Relaxed structures from a DFT study of Si substituting for Ni at the Σ3 (112)[1-10] symmetric tilt grain boundary in CsCl-type NiAl

They can include metastable forms and reference structures, such as a clean host or a free molecule. Learned potentials proposed many of the starting structures, and made any amorphous part.

A slab (Al88Ni87Si), relaxed in r2SCAN with the first 24 atoms held:
176
Lattice="8.0999 4.9602 0 -8.0999 4.9602 0 0 0 37.57" pbc="T T F"
Al -3.037 2.486 18.064
Al 1.013 2.486 18.064
Ni -7.087 4.933 18.107
Ni -3.037 4.933 18.107
Ni 1.013 4.933 18.107
Ni 5.063 4.933 18.107
Al -3.037 7.446 18.064
Al 1.013 7.446 18.064
Al -1.012 0.849 19.371
Ni -5.062 3.335 19.375
Ni -1.012 3.335 19.375
Ni 3.038 3.335 19.375
Al -5.062 5.809 19.371
Al -1.012 5.809 19.371
Al 3.038 5.809 19.371
Ni -1.012 8.295 19.375
Ni -7.087 4.955 20.629
Ni -3.037 4.955 20.629
Ni 1.013 4.955 20.629
Ni 5.063 4.955 20.629
Al -3.037 2.508 20.678
Al 1.013 2.507 20.678
Al -3.037 7.468 20.678
Al 1.013 7.468 20.678
Si 3.036 5.67 5.846
Al -3.053 4.136 6.5
Al 1.053 4.118 6.502
Al 5.02 4.119 6.501
Al 1.026 9.095 6.498
Ni 1.076 6.554 6.573
Ni 4.997 6.555 6.573
Ni 1.027 1.61 6.681
Ni -3.055 6.57 6.68
Al -1.032 2.49 7.486
Al -0.995 7.45 7.484
Al 3.036 2.506 7.553
Ni -0.985 4.999 7.596
Ni 7.058 4.999 7.596
Al 3.036 7.49 7.605
Ni -5.065 5.005 7.655
Al 0.994 0.794 8.85
Ni -3.044 3.27 8.798
Ni 0.962 3.27 8.809
Ni 5.112 3.27 8.807
Al -3.021 5.755 8.85
Al 1.059 5.76 8.793
Al 5.015 5.76 8.793
Ni 1.018 8.23 8.799
Ni -1.026 1.683 9.938
Al -1.023 4.148 9.931
Al 3.038 4.145 9.889
Ni -5.062 6.644 9.94
Ni -0.998 6.644 9.937
Al -1.003 9.109 9.931
Al -5.063 4.15 9.962
Ni 3.038 6.646 10.023
Al -3.033 2.478 11.14
Al 1.006 2.469 11.135
Ni 1.019 4.948 11.095
Ni 5.058 4.948 11.095
Al -3.031 7.43 11.134
Al 1.008 7.438 11.139
Ni -7.091 4.946 11.159
Ni -3.034 4.947 11.159
Al -1.022 0.83 12.286
Ni -5.062 3.288 12.292
Ni -1.01 3.307 12.279
Ni 3.038 3.294 12.256
Al -5.062 5.789 12.294
Al -1.003 5.79 12.286
Al 3.038 5.772 12.307
Ni -1.015 8.267 12.279
Al 5.058 4.14 13.45
Ni 1.007 1.664 13.482
Al -3.034 4.138 13.471
Al 1.018 4.14 13.45
Ni -3.032 6.624 13.481
Ni 1.015 6.623 13.484
Ni 5.06 6.623 13.485
Al 1.01 9.098 13.471
Al -1.012 2.487 14.642
Al 3.038 2.482 14.635
Ni -5.062 4.959 14.621
Ni -1.006 4.971 14.62
Ni 3.038 4.963 14.633
Ni 7.082 4.971 14.621
Al -1.011 7.447 14.643
Al 3.038 7.439 14.651
Al 1.012 0.829 15.805
Ni -3.036 3.328 15.795
Ni 1.016 3.325 15.785
Ni 5.061 3.325 15.784
Al -3.037 5.79 15.805
Al 1.013 5.789 15.806
Al 5.063 5.789 15.806
Ni 1.012 8.288 15.795
Ni -1.013 1.651 17.016
Al -5.062 4.143 16.984
Al -1.01 4.142 16.982
Al 3.038 4.139 16.985
Ni -5.062 6.612 17.017
Ni -1.012 6.612 17.016
Ni 3.038 6.611 17.018
Al -1.013 9.102 16.983
Ni -1.012 1.668 21.724
Ni -5.062 6.629 21.724
Ni -1.012 6.628 21.723
Ni 3.038 6.629 21.723
Al -5.062 4.16 21.757
Al -1.012 4.16 21.757
Al 3.038 4.16 21.757
Al -1.012 9.12 21.757
Al 1.013 0.85 22.933
Al -3.037 5.81 22.933
Al 1.013 5.81 22.933
Al 5.063 5.81 22.933
Ni -3.036 3.346 22.957
Ni 1.013 3.346 22.956
Ni 5.063 3.346 22.957
Ni 1.013 8.306 22.957
Al -1.012 2.503 24.09
Al 3.038 2.503 24.09
Ni -5.061 4.99 24.106
Ni -1.012 4.99 24.106
Ni 3.038 4.99 24.107
Ni 7.089 4.99 24.106
Al -1.012 7.463 24.09
Al 3.038 7.464 24.09
Ni 1.013 1.689 25.272
Al -3.037 4.169 25.287
Al 1.013 4.169 25.287
Al 5.063 4.169 25.287
Ni -3.037 6.649 25.272
Ni 1.013 6.649 25.271
Ni 5.063 6.649 25.272
Al 1.013 9.129 25.287
Al -1.012 0.849 26.434
Ni -5.062 3.314 26.431
Ni -1.012 3.314 26.431
Ni 3.038 3.314 26.431
Al -5.062 5.809 26.434
Al -1.012 5.809 26.434
Al 3.038 5.809 26.434
Ni -1.012 8.274 26.431
Al -3.037 2.521 27.634
Al 1.013 2.521 27.634
Ni -7.087 5.018 27.627
Ni -3.037 5.018 27.627
Ni 1.013 5.019 27.626
Ni 5.063 5.019 27.626
Al -3.037 7.481 27.634
Al 1.013 7.481 27.634
Al -5.063 4.145 28.73
Al -1.012 4.144 28.73
Al 3.038 4.144 28.73
Al -1.013 9.105 28.73
Ni -1.012 1.665 28.764
Ni -5.062 6.625 28.764
Ni -1.012 6.625 28.764
Ni 3.038 6.625 28.764
Ni -3.038 3.358 29.967
Ni 1.012 3.358 29.967
Ni 5.061 3.358 29.967
Ni 1.011 8.319 29.967
Al 1.012 0.857 30.068
Al -3.038 5.817 30.068
Al 1.012 5.817 30.068
Al 5.062 5.817 30.068
Ni -5.063 4.914 30.918
Ni -1.013 4.914 30.918
Ni 3.037 4.914 30.918
Ni 7.087 4.914 30.918
Al -1.013 2.482 31.067
Al 3.037 2.482 31.068
Al -1.013 7.442 31.067
Al 3.037 7.442 31.067

A slab (Al88Ni87Si), relaxed in r2SCAN with the first 24 atoms held:
176
Lattice="8.0999 4.9602 0 -8.0999 4.9602 0 0 0 37.57" pbc="T T F"
Al -3.037 2.486 18.064
Al 1.013 2.486 18.064
Ni -7.087 4.933 18.107
Ni -3.037 4.933 18.107
Ni 1.013 4.933 18.107
Ni 5.063 4.933 18.107
Al -3.037 7.446 18.064
Al 1.013 7.446 18.064
Al -1.012 0.849 19.371
Ni -5.062 3.335 19.375
Ni -1.012 3.335 19.375
Ni 3.038 3.335 19.375
Al -5.062 5.809 19.371
Al -1.012 5.809 19.371
Al 3.038 5.809 19.371
Ni -1.012 8.295 19.375
Ni -7.087 4.955 20.629
Ni -3.037 4.955 20.629
Ni 1.013 4.955 20.629
Ni 5.063 4.955 20.629
Al -3.037 2.508 20.678
Al 1.013 2.507 20.678
Al -3.037 7.468 20.678
Al 1.013 7.468 20.678
Al -3.039 4.103 6.503
Al 1.011 4.103 6.503
Al 5.061 4.103 6.503
Al 1.011 9.063 6.503
Ni 1.011 1.574 6.651
Ni -3.039 6.534 6.651
Ni 1.011 6.535 6.651
Ni 5.061 6.534 6.651
Al -1.014 2.48 7.501
Al 3.036 2.48 7.501
Al -1.014 7.44 7.501
Al 3.036 7.44 7.501
Ni -5.064 4.982 7.604
Ni -1.014 4.982 7.604
Ni 3.036 4.982 7.604
Ni 7.086 4.982 7.604
Al 1.012 0.807 8.839
Ni -3.038 3.287 8.804
Ni 1.012 3.287 8.804
Ni 5.062 3.287 8.804
Al -3.038 5.767 8.839
Al 1.012 5.767 8.839
Al 5.062 5.767 8.839
Ni 1.012 8.247 8.804
Ni -1.012 1.682 9.946
Al -5.063 4.146 9.935
Al -1.013 4.146 9.934
Al 3.037 4.146 9.935
Ni -5.062 6.643 9.946
Ni -1.013 6.643 9.945
Ni 3.037 6.643 9.946
Al -1.013 9.106 9.935
Al -3.037 2.472 11.135
Al 1.012 2.472 11.135
Ni -7.087 4.943 11.144
Ni -3.037 4.943 11.144
Ni 1.013 4.943 11.144
Ni 5.063 4.943 11.144
Al -3.037 7.433 11.135
Al 1.012 7.432 11.135
Al -1.012 0.829 12.292
Ni -5.062 3.303 12.279
Ni -1.012 3.303 12.279
Ni 3.038 3.303 12.279
Al -5.062 5.79 12.291
Al -1.012 5.79 12.292
Al 3.038 5.79 12.292
Ni -1.012 8.263 12.279
Ni 1.013 1.665 13.48
Al -3.037 4.14 13.465
Al 1.013 4.14 13.465
Al 5.063 4.14 13.465
Ni -3.037 6.625 13.48
Ni 1.013 6.625 13.48
Ni 5.063 6.625 13.48
Al 1.013 9.1 13.465
Al -1.012 2.484 14.644
Al 3.038 2.484 14.644
Ni -5.062 4.968 14.627
Ni -1.012 4.968 14.628
Ni 3.038 4.968 14.627
Ni 7.088 4.968 14.628
Al -1.012 7.444 14.644
Al 3.038 7.444 14.644
Al 1.013 0.831 15.806
Ni -3.037 3.327 15.789
Ni 1.013 3.327 15.789
Ni 5.063 3.327 15.789
Al -3.037 5.791 15.806
Al 1.013 5.791 15.806
Al 5.063 5.791 15.806
Ni 1.014 8.287 15.789
Ni -1.012 1.651 17.017
Al -5.062 4.142 16.985
Al -1.012 4.142 16.985
Al 3.038 4.141 16.985
Ni -5.062 6.612 17.018
Ni -1.012 6.612 17.017
Ni 3.037 6.612 17.018
Al -1.012 9.101 16.985
Ni -1.012 1.669 21.725
Ni -5.065 6.626 21.725
Ni -1.012 6.629 21.722
Ni 3.042 6.626 21.725
Al -5.062 4.157 21.755
Al -1.012 4.158 21.754
Al 3.038 4.157 21.754
Al -1.012 9.122 21.766
Al 1.005 0.847 22.942
Ni -3.033 3.344 22.95
Ni 1.009 3.344 22.95
Al -3.039 5.807 22.928
Al 1.015 5.807 22.929
Al 5.071 5.807 22.942
Ni 5.058 3.343 22.962
Ni 1.019 8.303 22.962
Al -1.012 2.496 24.099
Al 3.029 2.497 24.09
Ni -5.063 4.982 24.098
Ni -1.012 4.987 24.099
Ni 3.039 4.982 24.098
Ni 7.088 4.978 24.143
Al -1.012 7.462 24.087
Al 3.047 7.457 24.09
Ni 1.008 1.683 25.291
Al -3.034 4.157 25.274
Al 1.01 4.157 25.274
Al 5.055 4.164 25.295
Ni -3.047 6.641 25.258
Ni 1.023 6.642 25.258
Ni 5.068 6.644 25.292
Al 1.022 9.125 25.296
Ni -5.042 3.295 26.436
Ni -1.012 3.323 26.448
Ni 3.019 3.295 26.435
Al -5.063 5.789 26.429
Al -1.012 5.813 26.415
Al 3.039 5.789 26.429
Ni -1.012 8.287 26.424
Al -1.012 0.856 26.467
Ni -3.026 4.994 27.592
Ni 1.003 4.995 27.592
Al -3.048 7.471 27.611
Al 1.024 7.471 27.612
Al -3.023 2.509 27.669
Al 1 2.51 27.669
Ni -7.074 5.004 27.656
Ni 5.051 5.004 27.655
Al -5.04 4.107 28.742
Al 3.016 4.106 28.742
Al -1.012 4.174 28.75
Ni -5.058 6.586 28.743
Ni 3.035 6.586 28.743
Ni -1.012 6.677 28.694
Al -1.012 9.115 28.726
Ni -1.011 1.692 28.832
Ni 5.086 3.304 29.961
Ni -2.955 3.374 30.039
Ni 0.93 3.374 30.041
Al -3.037 5.808 29.987
Al 1.013 5.807 29.988
Ni 0.989 8.264 29.962
Al 1.014 0.823 30.088
Al 5.061 5.784 30.086
Ni -5.048 4.9 30.904
Ni 3.023 4.9 30.904
Al 3.032 2.466 31.049
Ni 7.087 4.811 30.952
Al 3.044 7.426 31.049
Al -1.012 7.346 31.077
Al -1.013 2.256 31.22
Si -1.014 4.697 31.321
